YCd4BiO4 (P4/mmm)

This crystal was derived from YCd4AsO4 (P4/mmm; itself a randomly generated crystal) by replacing As by Bi.

PBE: plane-wave DFT, gave the structure
SevenNet-l3i5: machine-learned potential, relaxed for itself
r2SCAN: meta-GGA DFT, relaxed for itself

Computing times, on virtual CPUs of a shared Intel Xeon (Granite Rapids) server
Method | k-points | One run
PBE | 6×6×4 | 60 s on 1 CPU
r2SCAN | 6×6×4 | 43 s on 1 CPU
HSE06 | 4×4×2 | 3.6 min on 1 CPU
SevenNet-l3i5 | n/a | under 1 s on 1 CPU
One run is the wall time to compute the 10-atom cell from scratch, at fixed geometry with those k-points, plus any analysis of its bands, orbitals and charges, which differs between methods.

The crystal is tetragonal (P4/mmm). Its primitive cell in fractional coordinates:
a, b, c = 4.76, 4.76, 8.387 Å; α, β, γ = 90°, 90°, 90°
O 0.5 0.5 0.2348
O 0.5 0 0.5
O 0 0.5 0.5
O 0.5 0.5 0.7652
Bi 0 0 0
Y 0.5 0.5 0.5
Cd 0 0.5 0.2269
Cd 0.5 0 0.2269
Cd 0.5 0 0.7731
Cd 0 0.5 0.7731

Y has 6 O at 2.22 to 2.38 Å.

At 0 K, PBE finds no imaginary vibration at the zone centre, though SevenNet-l3i5 finds a vibration that is very soft or unstable.

Formation energy (eV/atom): PBE gives −1.166, SevenNet-l3i5 gives −1.220
Volume per atom (Å³): PBE gives 19.00, SevenNet-l3i5 gives 19.37, r2SCAN gives 18.35
Bulk modulus (GPa): PBE gives 69, SevenNet-l3i5 gives 67, r2SCAN gives 82
Shear modulus (GPa): PBE gives 21, SevenNet-l3i5 gives 18, r2SCAN gives 28
Debye temperature from elasticity (K): PBE gives 215, SevenNet-l3i5 gives 200, r2SCAN gives 248
Highest TO phonon at Γ (cm⁻¹): PBE gives 445, SevenNet-l3i5 gives 407

It has no band gap in PBE.